Relaxed point defects in AsS2BrZn4 (I-4)

Each is one defect in a periodic cell, named by the atoms that it adds and removes. Nearby atoms may have rearranged, and its site needn't be the most stable one. Unless it was free, the lattice is the bulk crystal's, which may come from another functional.

Zn in place of one S atom (As6Br6S11Zn25, charge -2), loosely relaxed in r2SCAN:
48
Lattice="2.809 -8.4269 -5.5607 2.809 8.4269 -5.5607 8.4269 -2.809 5.5607" pbc="T T T"
Zn 4.997 1.943 -8.826
S 5.577 -2.656 -8.379
Br 8.409 -0.156 -8.39
Zn 4.318 -3.897 -6.901
Zn 6.846 -1.516 -6.774
Zn 4.658 1.604 -6.514
S 5.79 -5.415 -5.889
As 8.46 -2.775 -5.591
As 8.298 2.785 -5.561
S 5.577 5.609 -5.562
As 2.847 2.763 -5.442
As 2.793 -8.09 -5.349
S 5.624 -0.158 -5.266
Zn 12.746 -4.217 -4.358
Zn 9.712 -1.189 -4.363
Zn 4.249 -5.966 -4.324
Zn 7.17 -4.266 -4.325
Zn 4.016 4.494 -4.328
Zn 7.26 1.15 -4.225
Zn 3.988 -1.383 -4.143
S 8.329 -5.623 -2.823
Br 11.051 -2.854 -2.792
Br 5.681 2.792 -2.784
S 8.437 5.565 -2.814
Br 5.679 -2.834 -2.724
S 2.715 -0.055 -2.685
S 8.531 -0.04 -2.695
Br 11.179 2.911 -2.695
Zn 4.094 -5.757 -1.916
Zn 6.983 -6.887 -1.356
Zn 9.611 -10.007 -1.279
Zn 9.599 -4.37 -1.304
Zn 4.096 1.218 -1.326
Zn 7.191 4.347 -1.258
Zn 7.164 -1.279 -1.25
Zn 9.81 1.257 -1.22
Zn 1.521 -1.14 -0.908
S 8.28 -8.405 -0.248
As 11.141 -5.597 -0.008
S 8.402 -2.832 0.024
As 5.59 -0.029 0.01
S 8.451 2.81 0.006
Zn 10.046 -7.424 1.04
Zn 6.858 -4.125 1.219
Zn 4.297 -1.63 1.231
Zn 6.824 1.593 1.214
Zn 9.969 -1.605 1.293
Br 8.389 0.064 2.74

Zn in place of one S atom (As6Br6S11Zn25, charge -4), loosely relaxed in r2SCAN:
48
Lattice="2.809 -8.4269 -5.5607 2.809 8.4269 -5.5607 8.4269 -2.809 5.5607" pbc="T T T"
Zn 5.222 1.543 -8.917
S 5.533 -2.683 -8.368
Br 8.472 -0.165 -8.345
Zn 4.317 -3.947 -6.844
Zn 6.802 -1.473 -6.806
Zn 4.67 1.718 -6.621
S 5.798 -5.477 -5.864
As 8.424 -2.757 -5.623
As 2.813 -8.253 -5.494
As 2.801 2.763 -5.467
S 5.597 5.602 -5.501
S 5.65 -0.094 -5.294
Zn 12.728 -4.266 -4.419
Zn 9.727 -1.183 -4.412
Zn 7.224 -4.318 -4.345
Zn 4.029 -1.341 -4.259
Zn 7.316 1.258 -4.34
Zn 3.979 4.492 -4.343
Zn 4.548 -5.957 -3.921
Zn 1.986 -4.559 -3.898
Br 10.953 -2.948 -2.86
S 8.342 -5.667 -2.804
Br 5.749 -2.799 -2.776
S 8.513 -0.004 -2.768
Br 5.68 2.806 -2.804
S 2.75 -0.084 -2.734
Br 11.107 2.868 -2.743
Zn 3.465 -5.025 -1.877
Zn 9.608 -4.417 -1.258
Zn 7.195 -1.276 -1.306
Zn 4.092 1.198 -1.348
Zn 7.175 4.385 -1.289
Zn 9.56 -10.01 -1.208
Zn 7.01 -6.909 -1.212
Zn 9.764 1.246 -1.246
Zn 1.463 -1.319 -1.073
As 5.4 -5.517 -0.188
S 8.389 -8.36 -0.092
As 11.139 -5.659 0.046
S 8.391 -2.834 0.012
As 5.602 -0.05 -0.025
S 8.388 2.791 -0.035
Zn 6.783 -4.192 1.182
Zn 6.81 1.566 1.216
Zn 4.294 -1.604 1.253
Zn 9.96 -1.623 1.278
S 5.629 -2.831 2.744
Br 8.365 0.049 2.741

Zn in place of one S atom (As6Br6S11Zn25, charge +1, atomic moments summing to 0.5 μB), relaxed in r2SCAN:
48
Lattice="2.809 -8.4269 -5.5607 2.809 8.4269 -5.5607 8.4269 -2.809 5.5607" pbc="T T T"
S 5.584 -2.914 -8.495
Zn 6.94 -1.633 -7.18
Zn 4.269 1.521 -7.18
Zn 4.403 -4.076 -6.854
S 5.629 -5.583 -5.561
As 13.98 -2.796 -5.587
As 2.921 -2.683 -5.632
As 8.327 -2.694 -5.584
Zn 5.58 -0.026 -5.636
As 2.881 2.627 -5.584
As 8.281 2.662 -5.55
S 5.594 5.585 -5.58
Zn 4.039 -6.838 -4.403
Zn 12.749 -4.395 -4.383
Zn 9.656 -1.114 -4.409
Zn 4.097 4.263 -4.384
Zn 7.157 -4.318 -4.303
Zn 4.028 -1.338 -4.018
Zn 7.123 1.22 -4.037
Br 11.111 -2.814 -2.951
Br 5.623 -8.41 -2.904
S 2.797 -5.558 -2.91
S 8.406 -5.591 -2.778
Br 11.206 2.765 -2.802
S 8.392 5.582 -2.783
Br 5.604 -2.867 -2.685
S 8.484 -0.059 -2.694
S 2.757 -0.005 -2.672
Br 5.587 2.844 -2.7
Zn 9.647 -9.957 -1.315
Zn 7.125 -6.861 -1.287
Zn 9.657 -4.336 -1.261
Zn 3.966 -4.443 -1.237
Zn 1.479 -1.307 -1.218
Zn 7.213 -1.294 -1.185
Zn 4.045 1.243 -1.181
Zn 9.713 1.195 -1.174
Zn 7.14 4.404 -1.208
S 8.447 -8.351 -0.067
As 5.629 -0.024 0.014
S 8.391 2.783 -0.031
S 8.366 -2.904 0.061
Zn 10.01 -7.061 1.143
Zn 9.969 -1.679 1.247
Zn 4.376 -1.621 1.207
Zn 6.756 -4.172 1.259
Zn 6.853 1.558 1.273
Br 8.446 0.014 2.747

Zn in place of one S atom (As6Br6S11Zn25, charge +3, atomic moments summing to 0.5 μB), relaxed in r2SCAN:
48
Lattice="2.809 -8.4269 -5.5607 2.809 8.4269 -5.5607 8.4269 -2.809 5.5607" pbc="T T T"
S 5.571 -2.852 -8.418
Zn 7.147 -1.744 -7.164
Zn 4.216 1.693 -7.095
Zn 4.399 -4.209 -6.875
Zn 4.51 -1.052 -6.538
S 5.638 -5.614 -5.556
As 8.411 -2.756 -5.509
As 2.857 2.689 -5.484
S 5.609 5.642 -5.531
Zn 12.779 -4.401 -4.454
Zn 4.067 -6.843 -4.356
Zn 9.635 -1.051 -4.437
Zn 4.137 4.318 -4.367
Zn 7.166 -4.375 -4.319
Zn 7.511 1.632 -3.873
Zn 3.777 -1.612 -3.84
S 2.837 -5.543 -2.853
Br 11.149 -2.802 -2.911
Br 5.602 -8.389 -2.822
S 8.433 -5.593 -2.796
S 8.416 5.607 -2.763
Br 5.616 -2.817 -2.748
S 2.778 0.004 -2.684
S 8.493 -0.022 -2.71
Br 5.62 2.836 -2.723
Zn 9.678 -9.965 -1.301
Zn 7.189 -6.84 -1.287
Zn 9.58 -4.299 -1.283
Zn 3.967 -4.35 -1.2
Zn 1.513 -1.258 -1.173
Zn 7.207 -1.23 -1.173
Zn 4.079 1.234 -1.179
Zn 9.764 1.213 -1.187
Zn 7.198 4.399 -1.198
S 8.467 -8.348 -0.07
As 5.592 -5.608 -0.07
As 11.288 -5.567 -0.133
As 11.202 -11.191 0.001
S 8.417 -2.822 0.033
As 5.632 -0.008 0.045
S 8.429 2.768 -0.04
Zn 6.813 -4.031 1.23
Zn 9.913 -7.139 1.273
Zn 4.388 -1.581 1.265
Zn 9.954 -1.643 1.294
Zn 6.878 1.578 1.251
Br 8.454 -5.624 2.757
Br 8.46 0.013 2.756

Zn in place of one S atom (As6Br6S11Zn25, charge -1, atomic moments summing to 0.5 μB), relaxed in r2SCAN:
48
Lattice="2.809 -8.4269 -5.5607 2.809 8.4269 -5.5607 8.4269 -2.809 5.5607" pbc="T T T"
Zn 5.143 1.986 -8.852
Br 8.441 -0.141 -8.362
S 5.544 -2.697 -8.345
Zn 4.324 -4.004 -6.859
Zn 6.795 -1.534 -6.759
Zn 4.443 1.61 -6.634
S 5.854 -5.481 -5.875
S 11.105 -0.002 -5.684
As 8.431 -2.777 -5.596
As 8.276 2.79 -5.598
S 5.561 5.639 -5.558
S 5.553 -0.087 -5.381
As 2.784 2.815 -5.443
As 2.764 -8.092 -5.335
Zn 4.495 -6.392 -4.336
Zn 7.208 -4.301 -4.305
Zn 12.722 -4.219 -4.28
Zn 9.644 -1.218 -4.325
Zn 7.18 1.17 -4.276
Zn 4.008 4.508 -4.325
Zn 3.994 -1.355 -4.173
S 8.355 -5.656 -2.79
Br 11.026 -2.895 -2.751
Br 5.667 -2.83 -2.769
Br 5.687 2.825 -2.82
Br 11.143 2.848 -2.762
S 2.73 -0.04 -2.695
S 8.467 -0.004 -2.727
Zn 4.289 -5.502 -2.079
Zn 4.181 1.216 -1.386
Zn 9.638 -9.935 -1.298
Zn 7.037 -6.901 -1.287
Zn 7.182 -1.302 -1.263
Zn 7.188 4.393 -1.272
Zn 9.624 -4.448 -1.238
Zn 9.726 1.284 -1.219
Zn 1.6 -1.051 -0.876
S 8.416 -2.852 0.013
As 5.622 -0.041 -0.003
S 8.434 2.863 0.008
As 11.176 -5.694 0.069
Zn 9.827 -7.262 1.241
Zn 6.825 -4.093 1.178
Zn 4.314 -1.62 1.22
Zn 6.832 1.602 1.202
Zn 9.961 -1.611 1.284
S 5.654 -2.828 2.753
Br 8.381 0.041 2.754

Zn in place of one S atom (As6Br6S11Zn25, charge -3, atomic moments summing to 0.5 μB), relaxed in r2SCAN:
48
Lattice="2.809 -8.4269 -5.5607 2.809 8.4269 -5.5607 8.4269 -2.809 5.5607" pbc="T T T"
Zn 5.298 1.555 -8.919
S 5.54 -2.687 -8.379
Br 8.492 -0.178 -8.354
Zn 4.319 -3.936 -6.846
Zn 6.812 -1.5 -6.799
Zn 4.642 1.573 -6.642
S 5.833 -5.449 -5.878
As 8.462 -2.748 -5.626
S 5.55 5.611 -5.565
As 2.838 2.74 -5.5
S 5.637 -0.137 -5.28
Zn 12.682 -4.26 -4.373
Zn 9.724 -1.164 -4.397
Zn 3.98 4.476 -4.351
Zn 7.257 -4.287 -4.34
Zn 7.268 1.243 -4.314
Zn 4.006 -1.353 -4.212
Zn 4.646 -5.978 -3.98
S 8.35 -5.662 -2.808
Br 10.976 -2.913 -2.809
Br 5.743 -2.813 -2.772
S 8.511 0.013 -2.761
Br 5.664 2.816 -2.807
S 2.721 -0.06 -2.71
Br 11.123 2.926 -2.705
Zn 3.554 -5.178 -1.938
Zn 7.198 -1.272 -1.309
Zn 4.109 1.199 -1.347
Zn 7.186 4.366 -1.293
Zn 9.517 -9.943 -1.234
Zn 7.001 -6.89 -1.239
Zn 9.604 -4.427 -1.241
Zn 9.781 1.252 -1.239
Zn 1.469 -1.196 -0.999
As 5.372 -5.544 -0.174
S 8.375 -8.314 -0.069
S 8.386 -2.835 0.011
As 5.601 -0.063 -0.024
S 8.393 2.783 -0.023
As 11.149 -10.999 0.115
As 11.14 -5.663 0.06
Zn 6.768 -4.158 1.159
Zn 4.283 -1.638 1.213
Zn 6.815 1.545 1.222
Zn 9.961 -1.614 1.266
Zn 10.321 -7.381 1.598
S 5.623 -2.826 2.737
Br 8.383 0.036 2.743

Zn in place of one As atom (As5Br6S12Zn25, charge +1), relaxed in r2SCAN:
48
Lattice="2.809 -8.4269 -5.5607 2.809 8.4269 -5.5607 8.4269 -2.809 5.5607" pbc="T T T"
Zn 5.677 -0.047 -10.985
S 5.505 -2.536 -8.576
Zn 4.314 -3.937 -7.004
Zn 6.797 -1.564 -6.853
Zn 4.449 1.575 -6.828
Zn 11.871 -2.129 -6.207
S 5.722 -5.449 -5.731
As 8.439 -2.787 -5.635
S 5.606 -0.01 -5.569
S 11.249 -0.028 -5.463
Zn 12.297 -4.22 -4.451
Zn 3.913 4.516 -4.455
Zn 4.516 -6.896 -4.444
Zn 7.241 -4.339 -4.315
Zn 4.045 -1.232 -4.305
Zn 9.572 -1.191 -4.279
Zn 7.17 1.228 -4.348
S 2.956 -5.832 -2.933
Br 5.562 2.856 -2.909
Br 5.689 -8.431 -2.75
S 8.424 -5.626 -2.763
Br 5.612 -2.819 -2.807
S 8.339 -0.001 -2.759
S 2.858 0.117 -2.81
Br 11.095 -2.777 -2.719
S 8.443 5.511 -2.724
Zn 4.123 -4.453 -1.356
Zn 9.71 1.276 -1.361
Zn 7.046 4.211 -1.355
Zn 4.175 1.376 -1.333
Zn 7.226 -6.888 -1.209
Zn 9.592 -4.373 -1.171
Zn 7.131 -1.265 -1.202
Zn 2.154 -0.857 -0.884
As 11.247 0.006 -0.091
S 8.275 2.674 -0.075
As 5.649 -5.627 0.023
As 11.235 -5.605 -0.006
S 2.867 -2.847 -0.021
As 5.535 -0.023 0.024
S 8.396 -2.787 0.051
Zn 10.121 -7.271 1.222
Zn 9.943 -1.469 1.233
Zn 6.965 -4.141 1.342
Zn 4.421 -1.655 1.315
Zn 6.839 1.45 1.336
Br 8.462 -0.01 2.816
Br 8.467 -5.528 2.88

Zn in place of one As atom (As5Br6S12Zn25, charge +3), relaxed in r2SCAN:
48
Lattice="2.809 -8.4269 -5.5607 2.809 8.4269 -5.5607 8.4269 -2.809 5.5607" pbc="T T T"
S 5.64 -2.782 -8.344
S 5.585 2.787 -8.318
Zn 4.372 -4.022 -6.772
Zn 6.81 -1.518 -6.745
Zn 4.373 1.536 -6.741
S 5.642 -5.61 -5.606
As 8.404 -2.797 -5.59
S 5.607 0.019 -5.511
S 11.241 0.018 -5.52
As 8.417 2.79 -5.512
S 5.605 5.579 -5.505
Zn 7.174 -4.319 -4.287
Zn 4.063 -1.228 -4.301
Zn 9.62 -1.233 -4.333
Zn 7.155 1.244 -4.263
Zn 4.036 4.307 -4.276
Zn 4.441 -6.532 -3.96
Zn 12.412 -4.667 -3.985
Br 11.303 -2.786 -2.852
Br 5.564 -8.421 -2.834
S 8.419 -5.622 -2.798
Br 5.574 -2.814 -2.784
S 2.779 0.034 -2.759
S 8.443 -0.001 -2.787
Br 5.598 2.822 -2.774
S 8.443 5.578 -2.789
Zn 9.373 -9.625 -1.589
Zn 1.867 -1.626 -1.57
Zn 9.632 -4.395 -1.25
Zn 7.205 -1.277 -1.303
Zn 4.106 1.235 -1.251
Zn 9.67 1.206 -1.253
Zn 7.121 4.366 -1.278
Zn 7.201 -6.804 -1.217
Zn 4.092 -4.383 -1.235
S 8.408 2.808 -0.06
As 11.233 -5.578 -0.005
S 8.425 -2.822 -0.047
Zn 0.029 0.024 -0.035
As 5.651 -0.036 -0.032
As 11.214 -0.016 0.008
Zn 10.054 -7.185 1.214
Zn 6.898 -4.033 1.186
Zn 4.396 -1.576 1.2
Zn 9.96 -1.614 1.182
Zn 6.811 1.585 1.204
Br 8.444 -5.561 2.814
Br 8.432 -0.056 2.819

Zn in place of one As atom (As5Br6S12Zn25, charge -1), relaxed in r2SCAN:
48
Lattice="2.809 -8.4269 -5.5607 2.809 8.4269 -5.5607 8.4269 -2.809 5.5607" pbc="T T T"
S 5.555 -2.562 -8.554
Zn 4.4 -3.905 -7.039
Zn 6.913 -1.528 -6.928
Zn 4.389 1.587 -6.836
Zn 12.261 -1.873 -5.928
S 5.694 -5.425 -5.753
As 8.437 -2.809 -5.618
S 5.641 -0.001 -5.621
As 2.814 2.796 -5.557
As 8.499 2.773 -5.508
S 11.141 0.06 -5.409
S 5.83 5.448 -5.413
Zn 3.662 -6.298 -4.953
Zn 12.577 -4.208 -4.733
Zn 4.068 -1.237 -4.399
Zn 3.999 4.459 -4.364
Zn 7.211 -4.364 -4.337
Zn 9.583 -1.244 -4.26
Zn 7.159 1.236 -4.318
Br 5.654 -8.431 -2.818
S 2.834 -5.59 -2.787
S 8.42 -5.643 -2.784
Br 5.623 -2.828 -2.807
S 2.862 -0.065 -2.809
Br 5.591 2.779 -2.812
Br 11.117 -2.769 -2.712
S 8.327 -0.047 -2.74
Br 11.261 2.799 -2.729
S 8.606 5.624 -2.592
Zn 7.137 -6.932 -1.302
Zn 9.661 1.181 -1.281
Zn 7.175 4.317 -1.307
Zn 4.138 -4.473 -1.249
Zn 9.63 -4.374 -1.219
Zn 7.108 -1.293 -1.183
Zn 4.001 1.23 -1.233
Zn 1.894 -1.361 -1.034
S 8.307 2.675 -0.082
As 11.237 -5.657 -0.042
S 8.409 -2.819 0.045
Zn 0.326 -0.046 -0.038
As 5.533 -0.049 0.051
Zn 9.933 -7.115 1.328
Zn 9.989 -1.572 1.28
Zn 6.853 1.465 1.287
Zn 6.893 -4.07 1.352
Zn 4.475 -1.633 1.443
Br 8.497 0.03 2.736

Zn in place of one As atom (As5Br6S12Zn25, charge -3), relaxed in r2SCAN:
48
Lattice="2.809 -8.4269 -5.5607 2.809 8.4269 -5.5607 8.4269 -2.809 5.5607" pbc="T T T"
S 5.656 -2.871 -8.291
Br 8.527 -0.043 -8.237
Zn 4.403 1.628 -6.855
Zn 4.388 -4.038 -6.778
Zn 6.88 -1.576 -6.818
S 5.739 -5.547 -5.589
As 8.482 -2.784 -5.551
S 5.607 0.007 -5.592
As 2.804 -2.812 -5.515
S 5.592 5.659 -5.522
Zn 4.249 -7.102 -4.669
Zn 13.254 -2.3 -4.493
Zn 7.25 -4.343 -4.299
Zn 3.994 -1.157 -4.304
Zn 9.738 -1.174 -4.344
Zn 7.165 1.256 -4.34
Zn 4.094 4.415 -4.326
Br 11.145 2.773 -2.858
S 2.877 -5.57 -2.776
S 8.435 -5.622 -2.754
Br 5.649 -2.772 -2.801
S 2.745 -0.007 -2.766
S 8.375 -0.022 -2.806
Br 5.628 2.78 -2.811
Br 10.973 -2.686 -2.582
Zn 9.682 1.244 -1.351
Zn 4.013 1.205 -1.302
Zn 7.171 -6.868 -1.198
Zn 9.645 -4.365 -1.183
Zn 3.927 -4.302 -1.165
Zn 7.155 -1.262 -1.228
Zn 7.248 4.386 -1.233
Zn 0.738 -0.549 -0.605
As 5.564 -5.595 -0.051
S 8.376 2.72 -0.073
S 8.431 -8.348 -0.004
As 5.572 -0.012 0.014
As 11.242 0.04 -0.023
S 8.389 -2.801 0.058
Zn 10.359 3.783 0.768
Zn 4.327 -1.618 1.246
Zn 6.858 1.546 1.247
Zn 9.955 -7.187 1.305
Zn 6.832 -4.109 1.261
Zn 10.043 -1.55 1.253
S 5.607 -2.837 2.742
Br 8.479 0.125 2.702
Zn 7.204 -1.948 4.289

Zn in place of one As atom (As5Br6S12Zn25, charge +2, atomic moments summing to 0.5 μB), relaxed in r2SCAN:
48
Lattice="2.809 -8.4269 -5.5607 2.809 8.4269 -5.5607 8.4269 -2.809 5.5607" pbc="T T T"
Zn 5.615 0.036 -10.878
S 5.593 -2.735 -8.391
S 5.652 2.773 -8.335
Zn 4.412 -3.973 -6.786
Zn 6.828 -1.523 -6.802
Zn 4.367 1.541 -6.806
S 5.71 -5.524 -5.617
As 2.816 -2.768 -5.552
As 8.423 -2.77 -5.597
S 5.608 0.022 -5.55
S 11.259 0.032 -5.484
As 8.434 2.789 -5.5
S 5.606 5.564 -5.492
Zn 4.279 -6.697 -4.293
Zn 12.573 -4.496 -4.328
Zn 7.218 -4.303 -4.283
Zn 9.66 -1.255 -4.299
Zn 4.079 -1.21 -4.308
Zn 7.161 1.222 -4.293
Zn 3.983 4.334 -4.281
Br 5.622 -8.405 -2.801
S 8.42 -5.617 -2.771
Br 5.59 -2.811 -2.773
Br 11.252 -2.811 -2.832
S 8.416 -0.028 -2.785
S 2.797 0.053 -2.755
Br 5.594 2.819 -2.804
S 8.435 5.558 -2.769
Zn 9.349 -9.686 -1.513
Zn 1.913 -1.606 -1.548
Zn 9.667 -4.372 -1.256
Zn 7.178 -1.276 -1.263
Zn 7.113 4.323 -1.255
Zn 7.179 -6.833 -1.232
Zn 4.1 -4.41 -1.239
Zn 9.62 1.185 -1.236
Zn 4.103 1.285 -1.233
S 8.43 -2.818 -0.025
As 5.604 -0.049 -0.009
As 11.213 -0.022 -0.011
S 8.326 2.726 -0.047
Zn 6.906 -4.038 1.209
Zn 9.944 -1.581 1.213
Zn 6.769 1.546 1.246
Zn 10.088 -7.183 1.26
Zn 4.36 -1.573 1.255
Br 8.46 -5.535 2.852
Br 8.408 -0.09 2.872

Zn in place of one As atom (As5Br6S12Zn25, charge -2, atomic moments summing to 0.5 μB), relaxed in r2SCAN:
48
Lattice="2.809 -8.4269 -5.5607 2.809 8.4269 -5.5607 8.4269 -2.809 5.5607" pbc="T T T"
S 5.562 -2.678 -8.44
Zn 4.417 -4.007 -6.948
Zn 6.909 -1.54 -6.926
Zn 4.386 1.589 -6.843
S 5.686 -5.506 -5.658
As 8.432 -2.793 -5.592
S 5.66 0.017 -5.633
S 5.76 5.479 -5.469
S 11.156 0.061 -5.421
Zn 3.693 -6.481 -4.779
Zn 12.593 -4.155 -4.649
Zn 4.092 -1.232 -4.446
Zn 3.979 4.468 -4.354
Zn 7.228 -4.379 -4.338
Zn 9.605 -1.224 -4.274
Zn 7.161 1.256 -4.307
S 2.907 -0.044 -2.873
Br 5.679 -8.443 -2.779
S 8.421 -5.662 -2.777
S 2.806 -5.539 -2.756
Br 5.637 -2.823 -2.815
Br 5.601 2.793 -2.805
Br 11.202 2.784 -2.776
Br 11.088 -2.75 -2.695
S 8.342 -0.028 -2.739
Zn 7.142 -6.958 -1.284
Zn 9.654 1.22 -1.259
Zn 7.205 4.378 -1.277
Zn 4.104 -4.441 -1.219
Zn 9.637 -4.391 -1.225
Zn 1.81 -1.314 -1.163
Zn 7.12 -1.289 -1.195
Zn 3.996 1.215 -1.236
Zn 9.693 -10.155 -0.567
S 8.306 2.709 -0.06
As 11.24 -5.663 -0.038
As 5.679 -5.649 0.026
S 8.408 -2.829 0.031
Zn 0.32 -0.14 0.044
As 5.533 -0.06 0.04
As 11.236 -0.008 -0.006
Zn 9.923 -7.108 1.319
Zn 6.846 -4.05 1.328
Zn 9.984 -1.57 1.26
Zn 6.853 1.471 1.263
Zn 4.405 -1.645 1.39
Br 8.496 0.046 2.696
S 5.733 -2.787 2.896
